Relaxed structures from a DFT study of interstitial H in amorphous InGaZnO4 of low density (5.24 g/cm³)

They can include metastable forms and reference structures, such as a clean host or a free molecule. Learned potentials proposed many of the starting structures, and made any amorphous part.

A periodic cell (Ga24HIn24O96Zn24, charge +1), relaxed in HSE06:
169
Lattice="13.1922 0 0 0 13.1922 0 0 0 13.1922" pbc="T T T"
In 4.141 11.404 0.045
O 3.634 1.802 0.082
O 9.983 6.701 0.308
O 6.022 8.599 0.291
Ga 8.197 0.754 0.44
O 11.453 2.704 0.361
O 12.207 11.729 0.434
In 11.512 0.523 0.603
O 2.562 12.656 0.603
Zn 12.907 3.929 0.82
O 7.167 5.544 0.825
O 0.412 0.844 1.038
Ga 9.866 3.364 1.083
O 12.873 5.907 1.224
O 8.455 2.289 1.408
O 1.372 9.829 1.511
Zn 7.198 11.245 1.526
In 0.85 11.874 1.525
O 5.333 12.09 1.536
Zn 4.333 6.3 1.702
O 3.26 4.633 1.761
O 8.347 12.757 1.832
In 4.104 0.579 2.017
O 2.624 7.329 2.026
In 10.841 6.492 2.176
Zn 5.859 8.64 2.249
Zn 1.023 2.095 2.396
O 10.274 4.488 2.47
In 1.457 5.663 2.47
O 10.967 0.435 2.638
Ga 7.414 5.923 2.571
O 4.194 9.629 2.598
O 0.419 3.851 2.817
Ga 2.497 9.002 2.778
O 5.463 1.967 2.899
O 5.747 6.762 2.932
O 7.113 9.939 2.939
O 2.782 1.851 2.988
Zn 7.333 2.434 2.962
O 8.867 6.993 3.03
Zn 4.061 3.355 3.072
Ga 9.268 0 3.396
O 0.135 11.932 3.44
O 7.186 4.333 3.49
O 3.207 12.394 3.481
O 11.898 7.521 3.653
In 4.904 11.221 3.702
Ga 12.293 0.173 3.908
Zn 8.295 8.708 3.929
O 0.412 1.439 4.235
O 8.673 1.53 4.269
O 6.15 12.77 4.32
Zn 10.093 4.521 4.385
O 1.312 6.225 4.461
O 1.782 9.264 4.461
Zn 11.438 9.052 4.609
O 9.182 11.764 4.567
O 4.153 4.394 4.652
Zn 5.064 6.068 4.735
In 2.31 0.514 4.789
Zn 5.474 1.262 4.916
Ga 12.755 6.5 4.945
In 0.106 3.408 4.982
O 11.884 4.931 4.981
Zn 0.771 10.851 4.959
Ga 7.182 4.163 5.309
O 4.249 7.691 5.347
O 9.695 9.127 5.298
O 11.339 0.133 5.41
O 7.209 8.037 5.398
In 7.328 11.564 5.536
O 5.544 10.445 5.571
O 3.748 1.623 5.726
O 8.875 4.766 5.732
In 2.264 7.646 5.683
O 12.248 10.274 5.795
O 6.715 2.514 5.89
Zn 10.671 11.555 5.862
Ga 5.633 8.684 5.999
Ga 8.256 1.516 6.1
Ga 3.506 3.436 6.085
O 1.487 12.268 6.112
O 1.711 3.789 6.22
O 6.324 5.535 6.19
Zn 8.096 6.521 6.194
O 0.062 7.434 6.503
O 12.471 2.72 6.816
O 7.686 13.15 6.835
Ga 9.317 9.038 7.082
In 11.387 1.105 7.215
O 9.488 2.201 7.345
O 8.013 10.385 7.387
Zn 12.471 9.142 7.502
O 4.375 3.825 7.626
O 2.552 7.138 7.749
O 9.016 7.32 7.669
O 10.476 12.445 7.753
Zn 0.702 3.401 7.875
O 5.591 8.57 7.877
Ga 1.248 12.171 7.9
Zn 6.012 4.787 7.959
Ga 0.826 6.668 8.107
O 10.681 9.635 8.198
Zn 8.537 12.328 8.296
O 13.11 0.189 8.543
O 0.347 10.627 8.546
Ga 9.193 3.402 8.738
Ga 6.846 9.665 8.67
O 7.76 4.581 8.786
O 0.248 5.143 8.87
O 2.757 12.481 8.875
In 4.181 7.63 9.095
O 13.073 7.877 9.143
In 11.677 11.562 9.168
O 1.835 2.75 9.285
In 3.728 3.783 9.543
O 10.312 4.78 9.491
O 4.97 5.677 9.493
In 8.792 6.364 9.496
O 6.07 11.046 9.539
O 3.07 9.378 9.618
Zn 2.71 1 9.771
O 7.975 8.782 9.814
In 4.054 11.197 9.799
Zn 11.891 6.151 9.853
Zn 9.912 9.246 10.045
O 4.384 1.87 10.082
O 9.553 2.284 10.222
In 1.064 9.226 10.163
O 8.519 12.54 10.167
Ga 13 0.937 10.291
O 12.474 2.657 10.48
O 10.442 7.327 10.563
O 11.476 13.145 10.633
Ga 9.709 0.549 10.825
In 0.833 4.003 10.832
O 11.403 10.306 10.75
O 5.34 7.979 10.929
O 2.713 4.763 11.079
Zn 6.806 12.176 11.14
O 1.355 0.665 11.249
In 10.855 3.652 11.282
O 7.717 6.405 11.393
In 5.718 5.705 11.471
O 4.697 12.276 11.473
O 12.441 5.243 11.588
In 7.275 8.748 11.824
In 5.249 1.7 11.884
O 1.384 7.768 11.906
O 0.826 10.443 11.854
O 5.237 3.793 12.055
O 9.22 9.274 12.205
Ga 10.471 8.002 12.332
O 6.905 0.679 12.361
Ga 12.204 10.416 12.369
O 9.393 4.131 12.641
Ga 4.493 8.121 12.574
H 8.317 10.775 12.574
O 9.762 0.555 12.676
Zn 13.115 6.794 12.688
O 3.421 9.569 12.716
O 7.361 10.961 12.669
O 1.287 3.177 12.938
Ga 8.538 5.702 12.916
O 4.299 6.338 12.934
Ga 1.823 1.193 12.951
In 3.319 4.052 12.958
O 12.054 8.623 12.975
Ga 1.623 9.192 13.01

A periodic cell (Ga24HIn24O96Zn24, charge +1), relaxed in r2SCAN:
169
Lattice="13.1922 0 0 0 13.1922 0 0 0 13.1922" pbc="T T T"
O 3.675 1.813 0.034
Ga 8.222 0.769 0.444
O 11.521 2.661 0.413
O 6.154 8.252 0.402
O 9.863 6.85 0.511
O 12.293 11.682 0.476
O 2.691 12.614 0.501
In 11.569 0.457 0.591
Zn 13.03 3.849 0.717
O 7.146 5.363 0.801
O 0.496 0.804 1.003
Ga 9.941 3.338 1.122
O 13.069 5.85 1.091
O 8.5 2.295 1.434
Zn 7.178 11.226 1.392
O 1.413 9.794 1.505
In 1.015 11.868 1.554
O 5.35 12.132 1.625
O 3.297 4.579 1.722
Zn 4.318 6.287 1.66
O 8.339 12.716 1.797
In 4.085 0.581 1.952
In 11.248 6.36 2.002
O 2.636 7.301 2.015
H 8.809 7.456 1.981
Zn 5.866 8.604 2.295
Zn 1.026 2.072 2.362
O 10.292 4.563 2.465
In 1.558 5.59 2.506
Ga 7.236 5.825 2.531
O 10.944 0.398 2.621
O 4.221 9.558 2.687
O 0.413 3.835 2.787
Ga 2.508 8.97 2.79
O 5.475 1.966 2.893
O 8.562 7.175 2.88
O 7.072 10 2.901
O 2.787 1.851 2.98
Zn 7.348 2.376 2.979
Zn 4.09 3.341 3.048
O 5.655 6.696 2.967
O 0.101 11.886 3.408
O 3.107 12.344 3.404
Ga 9.251 13.125 3.381
O 7.257 4.288 3.51
O 11.889 7.484 3.623
In 4.9 11.25 3.661
Ga 12.275 0.132 3.888
Zn 8.21 8.944 4.029
O 0.391 1.413 4.187
O 8.658 1.465 4.269
Zn 10.085 4.598 4.371
O 6.11 12.809 4.372
O 1.326 6.226 4.472
O 1.729 9.242 4.451
O 4.11 4.393 4.622
Zn 11.43 9.021 4.591
O 9.145 11.694 4.575
In 2.306 0.501 4.758
Zn 4.996 6.062 4.778
Zn 5.454 1.312 4.914
O 11.887 4.931 4.95
Zn 0.735 10.833 4.926
In 0.081 3.374 4.953
Ga 12.771 6.494 4.955
Ga 7.208 4.183 5.338
O 9.692 9.014 5.313
O 11.311 0.116 5.394
O 4.224 7.694 5.39
O 7.156 8.068 5.38
O 5.495 10.469 5.584
In 7.273 11.597 5.592
O 3.727 1.629 5.732
O 8.889 4.858 5.727
In 2.237 7.673 5.726
O 12.207 10.252 5.786
O 6.725 2.531 5.9
Zn 10.65 11.546 5.867
Ga 5.592 8.713 6.031
Ga 8.255 1.506 6.105
Ga 3.475 3.447 6.076
O 1.425 12.267 6.062
O 1.68 3.806 6.193
O 6.317 5.559 6.174
Zn 8.057 6.586 6.213
O 0.047 7.437 6.515
O 12.454 2.717 6.798
O 7.684 13.165 6.893
Ga 9.335 9.051 7.118
In 11.379 1.09 7.216
O 9.49 2.222 7.328
O 8.018 10.388 7.402
Zn 12.461 9.13 7.505
O 4.351 3.915 7.587
O 8.983 7.342 7.697
Zn 0.689 3.4 7.848
O 2.537 7.17 7.8
O 10.46 12.422 7.753
O 5.607 8.574 7.905
Ga 1.218 12.171 7.853
Zn 6.009 4.829 7.952
Ga 0.82 6.661 8.139
O 10.688 9.628 8.247
Zn 8.534 12.3 8.331
O 13.083 0.181 8.522
O 0.346 10.616 8.509
Ga 9.188 3.419 8.727
Ga 6.863 9.657 8.712
O 7.755 4.596 8.764
O 0.2 5.129 8.849
O 2.752 12.524 8.763
O 1.848 2.775 9.237
In 4.182 7.669 9.162
O 13.054 7.871 9.168
In 11.669 11.54 9.186
In 3.776 3.826 9.547
O 10.31 4.796 9.489
O 5.012 5.722 9.481
In 8.778 6.393 9.534
O 6.099 11.085 9.53
O 3.094 9.454 9.615
Zn 2.717 1.031 9.672
In 4.072 11.296 9.731
O 4.409 1.871 9.924
Zn 11.873 6.187 9.867
O 7.997 8.808 9.879
In 1.072 9.263 10.147
Zn 9.916 9.282 10.138
O 9.543 2.282 10.217
O 8.577 12.476 10.207
Ga 13.014 0.918 10.279
O 12.475 2.641 10.448
O 10.434 7.327 10.644
O 11.494 13.122 10.661
Ga 9.727 0.547 10.839
In 0.845 4 10.775
O 11.524 10.232 10.766
O 2.693 4.84 11.027
O 5.392 7.997 10.967
O 1.396 0.638 11.178
Zn 6.871 12.14 11.16
In 10.871 3.652 11.254
O 4.637 12.536 11.337
O 7.774 6.36 11.423
In 5.781 5.704 11.467
O 12.464 5.254 11.577
In 5.226 1.588 11.75
O 5.211 3.748 11.857
O 1.505 7.821 11.861
In 7.266 8.96 11.921
O 0.899 10.464 11.871
O 9.25 9.371 12.266
O 6.941 0.661 12.355
Ga 10.441 8.036 12.4
Ga 12.284 10.37 12.417
Zn 0.042 6.823 12.554
Ga 4.58 8.072 12.63
O 9.796 0.596 12.685
O 9.547 4.213 12.714
O 6.621 10.864 12.661
O 1.337 3.133 12.845
O 3.586 9.579 12.787
Ga 1.904 1.111 12.888
In 3.353 4.05 12.881
O 4.282 6.269 12.904
Ga 8.552 5.702 12.961
O 12.093 8.542 12.998
Ga 1.781 9.243 12.989
In 4.477 11.432 13.089

A periodic cell (Ga24HIn24O96Zn24, charge +1), relaxed in HSE06:
169
Lattice="13.1922 0 0 0 13.1922 0 0 0 13.1922" pbc="T T T"
O 3.673 1.797 0.042
Ga 8.228 0.781 0.436
O 6.139 8.275 0.375
O 11.53 2.639 0.488
O 9.868 6.832 0.507
O 12.284 11.685 0.454
O 2.677 12.606 0.517
In 11.56 0.456 0.614
Zn 13.036 3.834 0.739
O 7.167 5.368 0.8
O 0.49 0.797 1.002
Ga 9.952 3.341 1.135
O 13.068 5.846 1.101
O 8.503 2.305 1.424
Zn 7.174 11.241 1.393
O 1.42 9.799 1.488
In 0.984 11.859 1.522
Zn 4.305 6.291 1.64
O 5.333 12.127 1.617
O 3.292 4.581 1.715
O 8.342 12.729 1.788
In 4.085 0.569 1.973
In 11.249 6.35 1.992
O 2.625 7.298 2.025
H 8.813 7.435 1.965
Zn 5.857 8.609 2.274
Zn 1.033 2.055 2.375
O 10.3 4.571 2.474
In 1.562 5.586 2.51
Ga 7.236 5.826 2.525
O 10.952 0.356 2.634
O 4.217 9.559 2.702
O 0.437 3.831 2.801
Ga 2.507 8.972 2.78
O 5.474 1.957 2.896
O 5.652 6.693 2.946
O 8.559 7.172 2.864
O 7.071 9.994 2.887
O 2.791 1.838 2.982
Zn 7.349 2.383 2.97
Zn 4.085 3.335 3.049
O 0.136 11.894 3.396
O 3.159 12.36 3.445
Ga 9.247 13.113 3.38
O 7.252 4.295 3.508
O 11.869 7.447 3.633
In 4.918 11.241 3.664
Ga 12.291 0.117 3.892
Zn 8.195 8.919 4.021
O 0.4 1.403 4.197
O 8.667 1.457 4.263
Zn 10.119 4.602 4.389
O 1.739 9.235 4.447
O 6.12 12.797 4.376
O 1.333 6.236 4.465
O 4.105 4.393 4.621
Zn 11.401 8.993 4.592
O 9.138 11.697 4.585
In 2.315 0.49 4.769
Zn 5.007 6.062 4.771
Zn 5.457 1.302 4.915
Zn 0.741 10.828 4.923
In 0.097 3.355 4.961
O 11.916 4.91 4.973
Ga 12.783 6.478 4.956
Ga 7.22 4.183 5.331
O 9.673 9.005 5.326
O 11.339 0.095 5.4
O 4.228 7.684 5.413
O 7.143 8.046 5.372
O 5.52 10.463 5.576
In 7.275 11.608 5.604
O 3.725 1.629 5.726
O 8.89 4.869 5.714
In 2.245 7.673 5.715
O 12.206 10.233 5.762
O 6.744 2.53 5.885
Zn 10.655 11.536 5.866
Ga 5.595 8.712 6.032
Ga 8.264 1.503 6.095
Ga 3.477 3.443 6.069
O 1.431 12.262 6.069
O 1.683 3.799 6.192
O 6.317 5.538 6.177
Zn 8.045 6.581 6.23
O 0.05 7.43 6.51
O 12.465 2.694 6.795
O 7.691 13.171 6.889
Ga 9.32 9.047 7.129
In 11.39 1.076 7.205
O 9.505 2.21 7.32
O 8.017 10.392 7.406
Zn 12.461 9.142 7.5
O 4.343 3.894 7.591
O 8.931 7.356 7.734
Zn 0.682 3.419 7.848
O 2.536 7.196 7.794
O 10.476 12.419 7.757
O 5.608 8.592 7.905
Ga 1.218 12.181 7.857
Zn 6.002 4.808 7.955
Ga 0.825 6.675 8.129
O 10.685 9.62 8.237
Zn 8.546 12.313 8.329
O 13.089 0.189 8.525
O 0.341 10.629 8.521
Ga 9.191 3.403 8.715
O 7.763 4.576 8.75
Ga 6.854 9.681 8.717
O 0.219 5.147 8.85
O 2.75 12.532 8.766
In 4.195 7.676 9.145
O 1.829 2.777 9.246
O 13.069 7.885 9.165
In 11.673 11.544 9.191
In 3.741 3.829 9.528
O 10.317 4.792 9.466
O 4.99 5.715 9.481
In 8.782 6.354 9.535
O 6.08 11.117 9.502
O 3.107 9.461 9.614
Zn 2.725 1.034 9.693
In 4.067 11.307 9.722
Zn 11.886 6.204 9.865
O 7.975 8.869 9.91
O 4.399 1.908 9.967
In 1.099 9.258 10.135
Zn 9.899 9.274 10.132
O 9.551 2.294 10.216
O 8.558 12.523 10.201
Ga 13.015 0.927 10.28
O 12.478 2.644 10.494
O 10.414 7.322 10.642
O 11.489 13.139 10.633
Ga 9.731 0.56 10.842
In 0.846 3.998 10.791
O 11.456 10.274 10.775
O 5.389 7.996 10.945
O 2.699 4.804 11.041
Zn 6.849 12.171 11.146
O 1.39 0.647 11.186
In 10.869 3.678 11.224
O 4.619 12.536 11.332
O 7.767 6.291 11.395
In 5.76 5.702 11.46
O 12.473 5.264 11.561
In 5.233 1.625 11.775
O 0.871 10.451 11.845
O 5.23 3.761 11.933
O 1.504 7.833 11.859
In 7.255 9.003 11.928
O 9.229 9.35 12.307
O 6.935 0.687 12.36
Ga 10.423 8.028 12.401
Ga 12.262 10.364 12.401
Zn 0.045 6.829 12.565
Ga 4.576 8.087 12.599
O 6.61 10.89 12.65
O 9.807 0.602 12.686
O 9.594 4.217 12.72
O 3.585 9.596 12.774
Ga 1.904 1.101 12.897
O 1.341 3.133 12.859
In 3.353 4.029 12.892
Ga 8.557 5.683 12.944
O 4.28 6.292 12.886
O 12.078 8.543 12.975
Ga 1.782 9.259 12.97
In 4.468 11.448 13.081

A periodic cell (Ga24HIn24O96Zn24, charge -1), relaxed in r2SCAN:
169
Lattice="13.1922 0 0 0 13.1922 0 0 0 13.1922" pbc="T T T"
O 3.623 1.84 0.077
H 1.584 5.549 0.301
Ga 8.183 0.745 0.436
O 11.47 2.689 0.367
O 9.766 6.867 0.403
O 6.179 8.274 0.383
O 12.247 11.713 0.468
O 2.683 12.617 0.531
In 11.545 0.501 0.589
Zn 12.925 3.981 0.737
O 7.17 5.357 0.924
O 0.472 0.797 1.018
Ga 9.877 3.345 1.107
O 12.62 5.929 1.259
O 8.461 2.26 1.429
Zn 7.208 11.186 1.435
O 1.442 9.797 1.524
In 0.979 11.863 1.522
Zn 4.478 6.25 1.712
O 5.383 12.163 1.65
O 3.448 4.586 1.798
O 8.348 12.705 1.795
In 4.063 0.594 1.956
O 2.808 7.347 2.053
In 10.786 6.491 2.191
Zn 1.044 2.111 2.321
In 1.52 5.69 2.252
Zn 5.939 8.616 2.295
O 10.184 4.468 2.511
O 10.949 0.434 2.624
Ga 7.456 5.864 2.636
O 4.303 9.637 2.616
O 0.464 3.869 2.729
Ga 2.602 9.007 2.783
O 5.479 1.921 2.935
O 7.218 9.925 2.911
O 2.784 1.865 3.009
Zn 7.336 2.413 2.981
O 5.823 6.746 3.012
Zn 4.13 3.338 3.084
O 8.874 6.945 3.183
O 0.117 11.896 3.406
O 3.124 12.362 3.438
Ga 9.248 13.172 3.37
O 7.203 4.281 3.565
O 11.87 7.572 3.654
In 4.904 11.286 3.692
Ga 12.29 0.148 3.878
Zn 8.328 8.724 3.977
O 0.389 1.447 4.162
O 8.666 1.504 4.281
O 1.33 6.231 4.309
Zn 10.06 4.527 4.414
O 6.148 12.793 4.404
O 1.84 9.279 4.455
O 9.169 11.764 4.562
O 4.255 4.325 4.705
Zn 5.061 6.036 4.742
Zn 11.459 9.054 4.658
In 2.288 0.531 4.756
Ga 12.788 6.501 4.846
Zn 5.455 1.286 4.941
In 0.131 3.438 4.891
O 11.882 4.945 4.924
Zn 0.783 10.835 4.916
O 4.268 7.667 5.344
O 11.362 0.085 5.403
Ga 7.175 4.142 5.383
O 9.716 9.223 5.352
O 7.28 8.11 5.509
In 2.263 7.603 5.641
O 5.532 10.428 5.558
In 7.329 11.533 5.564
O 3.724 1.604 5.77
O 8.886 4.737 5.81
O 12.279 10.275 5.83
Zn 10.653 11.521 5.855
O 6.71 2.489 5.959
Ga 5.631 8.674 6.022
Ga 8.257 1.482 6.117
Ga 3.506 3.425 6.12
O 1.442 12.282 6.066
O 1.713 3.845 6.181
O 6.343 5.571 6.208
Zn 8.127 6.515 6.208
O 0.095 7.404 6.443
O 12.494 2.713 6.739
O 7.693 13.125 6.874
Ga 9.289 9.04 7.127
In 11.4 1.1 7.195
O 9.496 2.193 7.351
O 7.987 10.386 7.449
Zn 12.466 9.12 7.498
O 4.367 3.852 7.651
O 2.547 7.131 7.738
O 9.069 7.301 7.681
O 10.451 12.431 7.741
Zn 0.698 3.405 7.826
O 5.55 8.58 7.9
Ga 1.219 12.162 7.852
Zn 5.989 4.84 7.972
Ga 0.82 6.648 8.081
O 10.668 9.637 8.242
Zn 8.532 12.283 8.33
O 13.078 0.182 8.515
O 0.341 10.621 8.505
Ga 9.181 3.414 8.734
Ga 6.813 9.636 8.729
O 7.739 4.589 8.785
O 0.193 5.13 8.829
O 2.742 12.492 8.79
O 13.039 7.862 9.097
O 1.824 2.752 9.239
In 4.12 7.675 9.155
In 11.661 11.536 9.156
O 10.298 4.783 9.497
O 4.969 5.739 9.462
In 8.772 6.392 9.539
In 3.767 3.795 9.606
O 2.992 9.42 9.644
O 6.035 11.026 9.597
Zn 2.686 1.006 9.683
O 7.972 8.743 9.841
In 3.999 11.237 9.823
Zn 11.883 6.173 9.875
O 4.384 1.822 9.953
Zn 9.941 9.263 10.109
O 9.512 2.279 10.231
In 0.943 9.267 10.196
O 8.524 12.483 10.206
Ga 12.985 0.912 10.275
O 12.427 2.629 10.415
O 10.442 7.324 10.618
O 11.459 13.105 10.641
O 11.653 10.181 10.709
Ga 9.695 0.542 10.831
In 0.802 3.984 10.779
O 2.634 4.866 10.99
O 5.352 8.019 10.957
O 1.357 0.607 11.185
Zn 6.81 12.151 11.173
In 10.843 3.652 11.29
In 5.723 5.717 11.433
O 7.713 6.342 11.408
O 4.604 12.501 11.39
O 12.432 5.227 11.594
In 5.156 1.62 11.81
O 5.073 3.779 11.82
O 1.37 7.833 11.886
In 7.282 8.973 11.9
O 0.907 10.506 11.923
O 9.289 9.416 12.119
O 6.892 0.681 12.353
Ga 10.443 8.039 12.385
Ga 12.27 10.385 12.424
Ga 4.591 8.085 12.649
O 9.763 0.571 12.678
O 9.44 4.187 12.694
O 6.638 10.867 12.69
O 1.254 3.079 12.832
Zn 0.024 6.751 12.758
O 3.57 9.578 12.771
Ga 1.859 1.15 12.887
In 3.202 4.197 12.932
O 4.316 6.288 12.931
Ga 8.476 5.71 12.966
O 12.05 8.607 13.023
Ga 1.763 9.234 12.997
In 4.477 11.411 13.159

A periodic cell (Ga24HIn24O96Zn24, charge -1), relaxed in HSE06:
169
Lattice="13.1922 0 0 0 13.1922 0 0 0 13.1922" pbc="T T T"
O 3.633 1.813 0.089
H 1.579 5.529 0.306
Ga 8.192 0.752 0.431
O 11.482 2.675 0.41
O 9.8 6.805 0.369
O 6.152 8.3 0.358
O 12.252 11.716 0.448
O 2.668 12.609 0.541
In 11.544 0.498 0.607
Zn 12.935 3.975 0.757
O 7.184 5.361 0.906
O 0.469 0.795 1.019
Ga 9.89 3.343 1.113
O 12.631 5.93 1.274
O 8.472 2.261 1.425
Zn 7.198 11.198 1.43
O 1.442 9.808 1.511
In 0.957 11.862 1.507
O 5.357 12.147 1.641
Zn 4.452 6.258 1.698
O 3.439 4.585 1.795
O 8.347 12.712 1.789
In 4.064 0.582 1.97
O 2.781 7.345 2.059
In 10.784 6.482 2.177
Zn 1.052 2.099 2.334
In 1.516 5.683 2.264
Zn 5.927 8.617 2.28
O 10.196 4.469 2.513
O 10.956 0.398 2.633
Ga 7.452 5.866 2.615
O 0.48 3.861 2.749
O 4.293 9.622 2.656
Ga 2.588 9.007 2.778
O 5.479 1.916 2.933
O 7.216 9.916 2.887
O 2.79 1.847 3.012
Zn 7.338 2.417 2.971
O 5.815 6.736 2.989
Zn 4.123 3.332 3.085
O 8.869 6.954 3.13
O 0.14 11.902 3.4
Ga 9.246 13.155 3.369
O 3.16 12.373 3.468
O 7.213 4.288 3.556
O 11.845 7.536 3.673
In 4.912 11.276 3.695
Ga 12.302 0.14 3.883
Zn 8.315 8.71 3.964
O 0.4 1.435 4.176
O 8.672 1.486 4.275
O 1.332 6.239 4.315
Zn 10.098 4.529 4.421
O 6.15 12.779 4.404
O 1.835 9.268 4.454
O 9.166 11.759 4.575
O 4.237 4.332 4.7
Zn 5.076 6.037 4.74
Zn 11.432 9.034 4.659
In 2.299 0.521 4.766
Zn 5.461 1.28 4.937
In 0.147 3.418 4.905
O 11.913 4.921 4.949
Ga 12.793 6.488 4.854
Zn 0.782 10.832 4.92
O 11.379 0.079 5.407
Ga 7.2 4.145 5.369
O 4.266 7.652 5.376
O 9.697 9.184 5.362
O 7.249 8.078 5.473
In 2.265 7.604 5.636
O 5.55 10.428 5.554
In 7.327 11.546 5.574
O 3.726 1.603 5.761
O 8.895 4.761 5.79
O 12.271 10.261 5.814
O 6.732 2.493 5.938
Zn 10.659 11.523 5.863
Ga 5.63 8.677 6.019
Ga 8.266 1.48 6.107
Ga 3.508 3.422 6.112
O 1.447 12.278 6.074
O 1.716 3.83 6.187
O 6.345 5.543 6.21
Zn 8.108 6.519 6.227
O 0.094 7.399 6.446
O 12.503 2.694 6.744
O 7.697 13.133 6.872
Ga 9.288 9.041 7.139
In 11.409 1.091 7.189
O 9.509 2.186 7.341
O 7.992 10.389 7.443
Zn 12.466 9.136 7.506
O 4.361 3.832 7.652
O 2.545 7.156 7.739
O 8.997 7.323 7.723
O 10.467 12.433 7.75
Zn 0.69 3.422 7.835
O 5.564 8.594 7.898
Ga 1.218 12.174 7.859
Zn 5.991 4.811 7.973
Ga 0.822 6.664 8.078
O 10.669 9.633 8.237
Zn 8.539 12.296 8.329
O 13.083 0.191 8.518
O 0.339 10.636 8.528
Ga 9.189 3.395 8.729
Ga 6.811 9.667 8.728
O 7.754 4.565 8.769
O 0.207 5.15 8.833
O 2.743 12.508 8.785
In 4.143 7.676 9.131
O 13.063 7.882 9.105
In 11.665 11.544 9.166
O 1.813 2.757 9.251
O 10.307 4.772 9.486
O 4.957 5.728 9.46
In 8.783 6.349 9.542
O 6.026 11.078 9.543
In 3.738 3.801 9.586
O 3.027 9.431 9.629
Zn 2.701 1.013 9.708
In 4.008 11.258 9.79
Zn 11.893 6.183 9.879
O 7.948 8.823 9.884
O 4.381 1.863 9.997
Zn 9.906 9.271 10.123
O 9.528 2.281 10.227
In 1.006 9.252 10.18
O 8.512 12.523 10.202
Ga 12.992 0.923 10.275
O 12.439 2.636 10.448
O 10.425 7.324 10.604
O 11.463 13.127 10.621
O 11.539 10.244 10.732
Ga 9.704 0.548 10.837
In 0.808 3.982 10.801
O 5.34 8.01 10.938
O 2.641 4.84 11
O 1.358 0.618 11.192
Zn 6.788 12.184 11.155
In 10.848 3.662 11.273
In 5.704 5.725 11.43
O 7.707 6.279 11.376
O 4.588 12.498 11.371
O 12.44 5.23 11.584
In 5.172 1.673 11.84
O 5.086 3.801 11.891
O 1.385 7.842 11.888
In 7.269 9.013 11.918
O 0.873 10.484 11.883
O 9.263 9.38 12.184
O 6.885 0.706 12.363
Ga 10.433 8.021 12.381
Ga 12.243 10.38 12.408
Ga 4.574 8.1 12.62
O 9.775 0.57 12.682
O 9.459 4.159 12.686
O 6.622 10.896 12.671
O 1.272 3.075 12.845
Zn 0.036 6.749 12.764
O 3.561 9.596 12.77
Ga 1.866 1.142 12.896
In 3.205 4.194 12.941
Ga 8.483 5.679 12.938
O 4.306 6.31 12.919
O 12.043 8.602 12.996
Ga 1.754 9.252 12.986
In 4.463 11.431 13.136
